Crystal record: KCaBN2 (I-4m2)

This crystal was built from NaCaBN2 (I-4m2; itself a constructed crystal) by replacing Na by K.

Method
We optimised the atoms and lattice with plane-wave HSE06 in VASP, keeping the symmetry. We then ran the hybrid sX-LDA (VASP) on the result. For comparison we relaxed it with r2SCAN (VASP) and the machine-learned potential PET-MAD-S 1.6.

Computing times, on virtual CPUs of a shared Intel Xeon server
Method | k-points | One run
HSE06 (VASP) | 5×5×5 | 6 min on 16 CPUs
r2SCAN (VASP) | 8×8×8 | 3.1 min on 1 CPU
sX-LDA (VASP) | 5×5×5 | 5.3 min on 12 CPUs
PET-MAD-S 1.6 | n/a | under 1 s on 1 CPU
One run is the wall time to compute the 5-atom cell from scratch, at fixed geometry with those k-points, plus any analysis of its bands, orbitals and charges, which differs between methods. Semilocal runs correct the energies, forces and stresses of HSE06 (VASP) for a coarse k-mesh, and a single run's time leaves them out.

A machine-learned potential finds that this structure, once disturbed, distorts and gains at least 7 meV per atom. sX-LDA is the LDA with full exact exchange under Thomas-Fermi (exponential) screening. This is VASP's form of it, with one range for all crystals, so its errors needn't be those of other published forms. sX-LDA typically makes a semiconductor's gap 0.5 eV too narrow.

Structure
The crystal is tetragonal (I-4m2). Its primitive cell in POSCAR format:
KCaBN2
1.0
-2.3939 2.3939 4.5232
2.3939 -2.3939 4.5232
2.3939 2.3939 -4.5232
B N K Ca
1 2 1 1
Direct
0.25 0.75 0.5
0.1016 0.6016 0.5
0.3984 0.8984 0.5
0 0 0
0.5 0.5 0

K has 4 N at 2.56 Å; Ca has 4 N at 2.56 Å.

Properties
Band gap (eV): HSE06 gives 2.52, r2SCAN gives 1.62, sX-LDA gives 1.82
Formation energy (eV/atom): HSE06 gives −0.735, r2SCAN gives −0.868, PET-MAD-S 1.6 gives −0.883
Volume per atom (Å³): HSE06 gives 20.74, r2SCAN gives 20.66, PET-MAD-S 1.6 gives 20.55
Harmonic-mean electron mass (m_e): r2SCAN gives 0.522
Highest TO phonon at Γ (cm⁻¹): PET-MAD-S 1.6 gives 1626

In HSE06 the gap is direct; the valence edge is mainly N p; the conduction edge is mainly N s and Ca s.

Stability
At 0 K, PBEsol in the program Quantum ESPRESSO finds it unstable against strain.